Relaxed surfaces of VCu2AgTe4 (P-42m)

Miller indices refer to the conventional cell with roughly a = 6.0 Å, c = 6.3 Å. A slab's termination, or an adsorbate's site, needn't be the most stable one. Unless it was free, the lattice is the bulk crystal's, which may come from another functional.

A (001) slab (4 Ag, 8 Cu, 16 Te and 4 V atoms), relaxed in r2SCAN:
32
Lattice="8.3917 0 0 0 8.3917 0 0 0 27.2316" pbc="T T F"
Ag 0 0 7.587
Te 4.196 2.213 8.932
Te 4.196 6.179 8.932
Te 0 2.216 9.037
Te 0 6.176 9.037
Cu 2.144 2.112 10.439
Cu 6.248 2.112 10.439
Cu 2.144 6.28 10.439
Cu 6.248 6.28 10.439
V 0 0 10.462
V 4.196 4.196 10.49
Te 2.137 0 11.866
Te 6.255 0 11.866
Te 2.043 4.196 11.93
Te 6.349 4.196 11.93
Ag 0 0 13.594
Ag 4.196 4.196 13.638
Te 0 2.153 15.302
Te 0 6.238 15.302
Te 4.196 2.059 15.366
Te 4.196 6.333 15.366
V 0 0 16.741
Cu 2.084 2.052 16.793
Cu 6.308 2.052 16.793
V 4.196 4.196 16.77
Cu 2.084 6.34 16.793
Cu 6.308 6.34 16.793
Te 1.98 4.196 18.195
Te 6.412 4.196 18.195
Te 1.983 0 18.299
Te 6.408 0 18.299
Ag 4.196 4.196 19.645

A (001) slab (2 Ag, 4 Cu, 8 Te and 2 V atoms), relaxed in r2SCAN with the first 8 atoms held:
16
Lattice="5.9338 0 0 0 5.9338 0 0 0 25.5103" pbc="T T F"
Te 1.509 1.509 10.173
Te 4.425 4.425 10.173
Ag 0 0 11.895
Te 4.425 1.509 13.616
Te 1.509 4.425 13.616
V 0 0 15.062
Cu 2.967 0 15.062
Cu 0 2.967 15.062
Te 4.533 1.401 7.211
Te 1.401 4.533 7.211
Cu 2.967 0 8.683
Cu 0 2.967 8.683
V 0 0 8.75
Te 1.569 1.569 16.517
Te 4.365 4.365 16.517
Ag 0 0 17.958

A (100) slab (6 Ag, 12 Cu, 24 Te and 6 V atoms), relaxed in r2SCAN:
48
Lattice="8.6806 0 0 0.5682 8.662 0 0 0 32.3615" pbc="T T F"
Cu 0 0 7.686
Te 4.648 2.353 8.657
Te 4.6 6.309 8.657
Te 8.717 2.176 8.775
Te 0.531 6.486 8.775
Ag 2.408 2.125 10.208
V 4.624 4.331 10.231
Ag 6.84 6.537 10.208
V 0 0 10.285
Cu 6.62 2.183 10.25
Cu 2.629 6.479 10.25
Te 6.594 0.127 11.757
Te 6.726 4.249 11.754
Te 2.523 4.413 11.754
Te 2.655 8.535 11.757
Cu 0 0 13.218
Cu 4.624 4.331 13.201
Te 8.708 2.094 14.671
Te 4.605 2.246 14.67
Te 4.644 6.416 14.67
Te 0.541 6.568 14.671
V 0 0 16.179
Ag 2.317 2.16 16.181
Cu 6.655 2.168 16.181
V 4.624 4.331 16.182
Cu 2.594 6.494 16.181
Ag 6.931 6.502 16.181
Te 6.599 0.117 17.692
Te 6.716 4.221 17.691
Te 2.533 4.441 17.691
Te 2.65 8.545 17.692
Cu 4.624 4.331 19.144
Cu 0 0 19.161
Te 8.736 2.102 20.608
Te 4.614 2.24 20.605
Te 4.635 6.422 20.605
Te 0.513 6.56 20.608
V 0 0 22.131
Cu 6.668 2.132 22.111
V 4.624 4.331 22.076
Cu 2.581 6.53 22.111
Ag 2.346 2.067 22.154
Ag 6.903 6.595 22.154
Te 6.798 4.225 23.587
Te 2.451 4.437 23.587
Te 6.708 0.153 23.705
Te 2.541 8.509 23.705
Cu 4.624 4.331 24.676

A (111) slab (3 Ag, 6 Cu, 12 Te and 3 V atoms), relaxed in r2SCAN with the first 8 atoms held:
24
Lattice="8.3917 0 0 4.1959 7.5992 0 0 0 23.3057" pbc="T T F"
Ag 4.196 0.325 10.778
Cu 6.294 4.124 10.778
Cu 10.49 4.124 10.778
Te 4.196 5.35 11.547
Te 8.392 5.31 11.608
Te 2.061 1.76 11.729
Te 6.33 1.76 11.729
V 4.196 2.966 12.527
Te 4.196 7.586 6.777
Cu 6.219 6.505 7.713
Cu 10.565 6.505 7.713
Ag 8.392 2.457 7.777
Te 4.196 0.089 8.029
Te 6.247 4.072 8.231
Te 10.536 4.072 8.231
V 8.392 5.281 9.02
Cu 2.094 1.797 14.28
Cu 6.298 1.797 14.28
Ag 4.196 5.595 14.275
Te 4.196 2.979 15.103
Te 8.392 3.007 15.193
Te 6.332 7.033 15.313
Te 10.452 7.033 15.313
V 8.392 0.604 15.776

A (112) slab (5 Ag, 10 Cu, 20 Te and 5 V atoms), relaxed in r2SCAN with the first 16 atoms held:
40
Lattice="8.3917 0 0 0 10.5149 0 0 0 25.937" pbc="T T F"
Te 0 6.393 10.941
Te 4.196 6.334 10.985
V 0 3.818 11.072
Ag 4.196 9.075 11.072
Cu 2.098 2.143 12.336
Cu 6.294 2.143 12.336
Te 2.061 10.112 12.446
Te 6.33 10.112 12.446
Te 0 2.986 13.513
Te 4.196 3.044 13.469
V 4.196 0.469 13.601
Ag 0 5.726 13.601
Cu 2.098 9.31 14.865
Cu 6.294 9.31 14.865
Te 2.134 6.764 14.974
Te 6.257 6.764 14.974
Te 0 10.062 7.155
Te 2.192 6.326 7.35
Te 6.2 6.326 7.35
Cu 2.029 8.777 7.741
Cu 6.363 8.777 7.741
Te 4.196 9.846 8.433
V 4.196 7.245 8.576
Ag 0 1.536 8.938
Cu 2.092 5.514 9.764
Cu 6.3 5.514 9.764
Te 2.119 2.946 9.908
Te 6.272 2.946 9.908
Te 0 10.267 15.927
Te 4.196 10.142 16.045
Ag 4.196 2.367 16.124
V 0 7.626 16.114
Cu 2.114 5.948 17.397
Cu 6.278 5.948 17.397
Te 2.041 3.36 17.59
Te 6.35 3.36 17.59
V 4.196 4.337 18.351
Ag 0 9.375 18.416
Te 0 6.727 18.59
Te 4.196 6.797 18.688
